Relaxed crystal structures

Ag5Br2Cl4 (R-3m), relaxed in rev-vdW-DF2:
{"group": "R-3m", "cell": {"a": 4.118, "c": 55.725}, "sites": [["Ag", "3a", 0, 0, 0], ["Ag", "6c", 0, 0, 0.1277], ["Ag", "6c", 0, 0, 0.2732], ["Br", "6c", 0, 0, 0.3615], ["Cl", "6c", 0, 0, 0.0807], ["Cl", "6c", 0, 0, 0.1921]]}

AgCl2 (I41/amd), relaxed in rev-vdW-DF2:
{"group": "I4_1/amd", "origin": 1, "cell": {"a": 5.287, "c": 10.186}, "sites": [["Ag", "4a", 0, 0, 0], ["Cl", "8e", 0, 0, 0.2415]]}

Ag2Br (Cmcm), relaxed in rev-vdW-DF2:
{"group": "Cmcm", "cell": {"a": 4.077, "b": 16.502, "c": 4.105}, "sites": [["Ag", "4c", 0, 0.0623, 0.25], ["Ag", "4c", 0, 0.4372, 0.25], ["Br", "4c", 0, 0.8213, 0.25]]}

Ag3Br (I4/mmm), relaxed in rev-vdW-DF2:
{"group": "I4/mmm", "cell": {"a": 4.104, "c": 20.659}, "sites": [["Ag", "2a", 0, 0, 0], ["Ag", "2b", 0, 0, 0.5], ["Ag", "8g", 0, 0.5, 0.0997], ["Br", "4e", 0, 0, 0.1926]]}

Ag4Br (Cmcm), relaxed in rev-vdW-DF2:
{"group": "Cmcm", "cell": {"a": 4.058, "b": 24.733, "c": 4.142}, "sites": [["Ag", "4c", 0, 0.0422, 0.25], ["Ag", "4c", 0, 0.4588, 0.25], ["Ag", "4c", 0, 0.875, 0.25], ["Ag", "4c", 0, 0.6241, 0.25], ["Br", "4c", 0, 0.202, 0.25]]}

Ag4Cl (Cmcm), relaxed in rev-vdW-DF2:
{"group": "Cmcm", "cell": {"a": 4.054, "b": 23.298, "c": 4.127}, "sites": [["Ag", "4c", 0, 0.045, 0.25], ["Ag", "4c", 0, 0.4559, 0.25], ["Ag", "4c", 0, 0.8667, 0.25], ["Ag", "4c", 0, 0.6323, 0.25], ["Cl", "4c", 0, 0.2076, 0.25]]}

AgBr2 (P4/nmm), relaxed in rev-vdW-DF2:
{"group": "P4/nmm", "origin": 1, "cell": {"a": 4.01, "c": 9.813}, "sites": [["Br", "2a", 0, 0, 0], ["Ag", "2c", 0, 0.5, 0.3603], ["Br", "2c", 0, 0.5, 0.6535]]}

Ag3Br (Pmma), relaxed in rev-vdW-DF2:
{"group": "Pmma", "cell": {"a": 4.118, "b": 4.071, "c": 20.625}, "sites": [["Ag", "2e", 0.25, 0, 0.0508], ["Ag", "2f", 0.25, 0.5, 0.9503], ["Ag", "2e", 0.25, 0, 0.8497], ["Ag", "2f", 0.25, 0.5, 0.1494], ["Br", "2e", 0.25, 0, 0.2423], ["Ag", "2e", 0.25, 0, 0.5501], ["Ag", "2f", 0.25, 0.5, 0.4501], ["Br", "2f", 0.25, 0.5, 0.6433]]}

Ag8BrCl (Amm2), relaxed in rev-vdW-DF2:
{"group": "Amm2", "cell": {"a": 4.13, "b": 4.06, "c": 24.058}, "sites": [["Ag", "2a", 0, 0, 0.0436], ["Ag", "2b", 0.5, 0, 0.9565], ["Ag", "2a", 0, 0, 0.4574], ["Ag", "2b", 0.5, 0, 0.5425], ["Ag", "2a", 0, 0, 0.8713], ["Ag", "2b", 0.5, 0, 0.129], ["Ag", "2a", 0, 0, 0.6279], ["Ag", "2b", 0.5, 0, 0.3722], ["Br", "2a", 0, 0, 0.2076], ["Cl", "2b", 0.5, 0, 0.7986]]}

Ag8BrCl (Amm2), relaxed in r2SCAN:
{"group": "Amm2", "cell": {"a": 4.142, "b": 4.06, "c": 24.697}, "sites": [["Ag", "2a", 0, 0, 0.0425], ["Ag", "2b", 0.5, 0, 0.9579], ["Ag", "2a", 0, 0, 0.4586], ["Ag", "2b", 0.5, 0, 0.5416], ["Ag", "2a", 0, 0, 0.875], ["Ag", "2b", 0.5, 0, 0.1255], ["Ag", "2a", 0, 0, 0.6244], ["Ag", "2b", 0.5, 0, 0.3761], ["Br", "2a", 0, 0, 0.2019], ["Cl", "2b", 0.5, 0, 0.8047]]}

Ag8BrCl (P4/nmm), relaxed in rev-vdW-DF2:
{"group": "P4/nmm", "origin": 1, "cell": {"a": 4.061, "c": 24.372}, "sites": [["Ag", "2c", 0, 0.5, 0.0001], ["Ag", "4f", 0, 0, 0.0852], ["Ag", "2c", 0, 0.5, 0.1712], ["Ag", "2c", 0, 0.5, 0.8294], ["Ag", "4f", 0, 0, 0.256], ["Br", "2c", 0, 0.5, 0.3367], ["Ag", "2c", 0, 0.5, 0.4492], ["Cl", "2c", 0, 0.5, 0.5558]]}

Ag8BrCl (P4/nmm), relaxed in rev-vdW-DF2:
{"group": "P4/nmm", "origin": 1, "cell": {"a": 4.137, "c": 23.342}, "sites": [["Ag", "2c", 0, 0.5, 0.0002], ["Ag", "4f", 0, 0, 0.0864], ["Ag", "2c", 0, 0.5, 0.1735], ["Ag", "2c", 0, 0.5, 0.827], ["Ag", "4f", 0, 0, 0.2599], ["Br", "2c", 0, 0.5, 0.3406], ["Ag", "2b", 0, 0, 0.5], ["Cl", "2c", 0, 0.5, 0.5707]]}
